Relaxed point defects in Co24Al5 (I-43m)

Each is one defect in a periodic cell, named by the atoms that it adds and removes. Nearby atoms may have rearranged, and its site needn't be the most stable one. Unless it was free, the lattice is the bulk crystal's, which may come from another functional.

Cu in place of one Co atom (Al10Co47Cu, net moment 80.7 μB), relaxed in r2SCAN:
58
Lattice="0 0 -8.6886 0 8.6886 0 8.6886 0 0" pbc="T T T"
Co 3.129 3.128 -8.372
Co 5.573 5.571 -8.371
Co 2.467 0.806 -7.892
Co 0.808 2.465 -7.892
Co 7.895 6.235 -7.894
Co 6.237 7.893 -7.894
Co 4.663 1.235 -7.457
Co 7.473 4.035 -7.462
Co 1.237 4.661 -7.457
Co 4.037 7.471 -7.463
Al 7.084 1.615 -7.085
Al 1.617 7.082 -7.085
Co 5.148 3.553 -6.804
Co 3.556 5.146 -6.805
Co 0.792 0.791 -6.259
Co 7.893 7.89 -6.223
Al 2.74 2.738 -5.951
Al 5.961 5.959 -5.954
Co 3.112 0.317 -5.559
Co 0.318 3.11 -5.558
Co 8.382 5.572 -5.577
Co 5.574 8.38 -5.577
Co 5.151 1.892 -5.152
Co 1.894 5.149 -5.152
Co 6.806 3.553 -5.145
Co 3.556 6.804 -5.145
Co 7.462 1.241 -4.659
Co 1.243 7.46 -4.659
Al 4.35 4.349 -4.345
Cu 1.224 1.222 -3.979
Co 7.45 7.448 -4.035
Co 3.583 1.899 -3.544
Co 1.9 3.582 -3.544
Co 6.802 5.133 -3.544
Co 5.136 6.8 -3.544
Co 5.577 0.303 -3.113
Co 8.38 3.126 -3.111
Co 0.305 5.575 -3.113
Co 3.128 8.378 -3.111
Al 5.963 2.733 -2.735
Al 2.735 5.961 -2.735
Co 7.876 0.785 -2.451
Co 0.787 7.874 -2.452
Co 3.549 3.547 -1.882
Co 5.143 5.141 -1.884
Al 1.619 1.617 -1.6
Al 7.079 7.077 -1.608
Co 4.034 1.224 -1.224
Co 1.225 4.033 -1.224
Co 7.457 4.66 -1.219
Co 4.662 7.456 -1.219
Co 6.233 0.802 -0.791
Co 7.905 2.455 -0.798
Co 0.805 6.231 -0.791
Co 2.457 7.903 -0.799
Co 5.581 3.118 -0.316
Co 3.12 5.579 -0.316
Al 0.002 0.001 -0.005

Cu in place of one Al atom (Al9Co48Cu, net moment 81.7 μB), relaxed in r2SCAN:
58
Lattice="0 0 -8.6886 0 8.6886 0 8.6886 0 0" pbc="T T T"
Co 3.115 3.115 -8.38
Co 5.574 5.574 -8.38
Co 2.468 0.805 -7.883
Co 0.805 2.468 -7.883
Co 7.883 6.221 -7.883
Co 6.221 7.883 -7.883
Co 4.676 1.229 -7.46
Co 7.46 4.013 -7.46
Co 1.229 4.676 -7.46
Co 4.013 7.46 -7.46
Al 7.128 1.561 -7.128
Al 1.561 7.128 -7.128
Co 5.142 3.547 -6.8
Co 3.547 5.142 -6.8
Co 0.805 0.805 -6.221
Co 7.883 7.883 -6.221
Al 2.734 2.734 -5.955
Al 5.955 5.955 -5.955
Co 3.115 0.308 -5.574
Co 0.308 3.115 -5.574
Co 8.38 5.574 -5.574
Co 5.574 8.38 -5.574
Co 5.142 1.889 -5.142
Co 6.8 3.547 -5.142
Co 1.889 5.142 -5.142
Co 3.547 6.8 -5.142
Co 7.46 1.229 -4.676
Co 1.229 7.46 -4.676
Al 4.344 4.344 -4.344
Co 1.229 1.229 -4.013
Co 7.46 7.46 -4.013
Co 3.547 1.889 -3.547
Co 1.889 3.547 -3.547
Co 6.8 5.142 -3.547
Co 5.142 6.8 -3.547
Co 5.574 0.308 -3.115
Co 8.38 3.115 -3.115
Co 0.308 5.574 -3.115
Co 3.115 8.38 -3.115
Al 5.955 2.734 -2.734
Al 2.734 5.955 -2.734
Co 7.883 0.805 -2.468
Co 0.805 7.883 -2.468
Co 3.547 3.547 -1.889
Co 5.142 5.142 -1.889
Al 1.561 1.561 -1.561
Al 7.128 7.128 -1.561
Co 4.013 1.229 -1.229
Co 1.229 4.013 -1.229
Co 7.46 4.676 -1.229
Co 4.676 7.46 -1.229
Co 6.221 0.805 -0.805
Co 7.883 2.468 -0.805
Co 0.805 6.221 -0.805
Co 2.468 7.883 -0.805
Co 5.574 3.115 -0.308
Co 3.115 5.574 -0.308
Cu 0 0 0

One Co vacancy (Al10Co47, net moment 79.9 μB), relaxed in r2SCAN:
57
Lattice="0 0 -8.6886 0 8.6886 0 8.6886 0 0" pbc="T T T"
Co 3.037 3.037 -8.397
Co 5.615 5.615 -8.397
Co 7.932 6.336 -7.808
Co 6.336 7.932 -7.808
Co 2.321 0.725 -7.745
Co 0.725 2.321 -7.745
Co 4.593 1.209 -7.476
Co 7.462 4.074 -7.468
Co 1.209 4.593 -7.476
Co 4.074 7.462 -7.468
Al 7.004 1.66 -7.09
Al 1.66 7.004 -7.09
Co 5.121 3.546 -6.821
Co 3.546 5.121 -6.821
Co 8.399 8.399 -6.149
Al 2.714 2.714 -5.962
Al 5.963 5.963 -5.968
Co 8.402 5.65 -5.581
Co 5.65 8.402 -5.581
Co 3.17 0.281 -5.548
Co 0.281 3.17 -5.548
Co 5.105 1.902 -5.152
Co 6.773 3.592 -5.161
Co 1.902 5.105 -5.152
Co 3.592 6.773 -5.161
Co 7.394 1.307 -4.615
Co 1.307 7.394 -4.615
Al 4.335 4.335 -4.353
Co 1.158 1.158 -4.275
Co 7.489 7.489 -4.142
Co 3.509 1.858 -3.562
Co 1.858 3.509 -3.562
Co 6.808 5.153 -3.553
Co 5.153 6.808 -3.553
Co 5.54 0.321 -3.115
Co 8.35 3.1 -3.097
Co 0.321 5.54 -3.115
Co 3.1 8.35 -3.097
Al 5.933 2.736 -2.735
Al 2.736 5.933 -2.735
Co 7.865 0.782 -2.451
Co 0.782 7.865 -2.451
Co 3.528 3.528 -1.894
Co 5.128 5.128 -1.895
Al 1.567 1.567 -1.709
Al 7.081 7.081 -1.65
Co 3.981 1.208 -1.209
Co 1.208 3.981 -1.209
Co 7.447 4.659 -1.21
Co 4.659 7.447 -1.21
Co 6.199 0.792 -0.792
Co 7.895 2.45 -0.77
Co 0.792 6.199 -0.792
Co 2.45 7.895 -0.77
Co 5.535 3.139 -0.325
Co 3.139 5.535 -0.325
Al 8.681 8.681 -0.029

One Al vacancy (Al9Co48, net moment 82 μB), relaxed in r2SCAN:
57
Lattice="0 0 -8.6886 0 8.6886 0 8.6886 0 0" pbc="T T T"
Co 3.094 3.098 -8.357
Co 5.659 5.585 -8.416
Co 8.389 6.199 -8.389
Co 2.469 0.77 -7.903
Co 0.807 2.467 -7.886
Co 6.337 7.813 -7.938
Co 4.686 1.214 -7.462
Co 7.525 4.14 -7.525
Co 4.085 7.461 -7.466
Co 1.326 4.648 -7.386
Al 7.146 1.596 -7.146
Al 1.654 7.126 -7.027
Co 5.175 3.553 -6.824
Co 3.612 5.161 -6.778
Co 7.938 7.813 -6.337
Co 0.809 0.799 -6.223
Al 5.978 5.965 -5.978
Al 2.753 2.742 -5.936
Co 8.416 5.585 -5.659
Co 3.14 0.328 -5.554
Co 0.331 3.11 -5.564
Co 5.641 8.399 -5.641
Co 6.824 3.553 -5.175
Co 5.14 1.892 -5.14
Co 1.917 5.154 -5.105
Co 3.555 6.828 -5.131
Co 7.462 1.214 -4.686
Co 1.221 7.477 -4.601
Al 4.346 4.355 -4.346
Co 7.466 7.461 -4.085
Co 1.22 1.219 -3.993
Co 6.778 5.161 -3.612
Co 5.131 6.828 -3.555
Co 3.538 1.893 -3.538
Co 1.862 3.565 -3.503
Co 0.287 5.551 -3.186
Co 5.554 0.328 -3.14
Co 8.357 3.098 -3.094
Co 3.036 8.396 -3.036
Al 5.936 2.742 -2.753
Al 2.722 5.961 -2.722
Co 7.903 0.77 -2.469
Co 0.735 7.748 -2.336
Co 3.503 3.565 -1.862
Co 5.105 5.154 -1.917
Al 7.027 7.126 -1.654
Al 1.55 1.599 -1.55
Co 7.386 4.648 -1.326
Co 3.993 1.219 -1.22
Co 4.601 7.477 -1.221
Co 1.13 4.293 -1.13
Co 6.223 0.799 -0.809
Co 7.886 2.467 -0.807
Co 2.336 7.748 -0.735
Co 5.564 3.11 -0.331
Co 3.186 5.551 -0.287
Co 0.014 0.016 -0.014
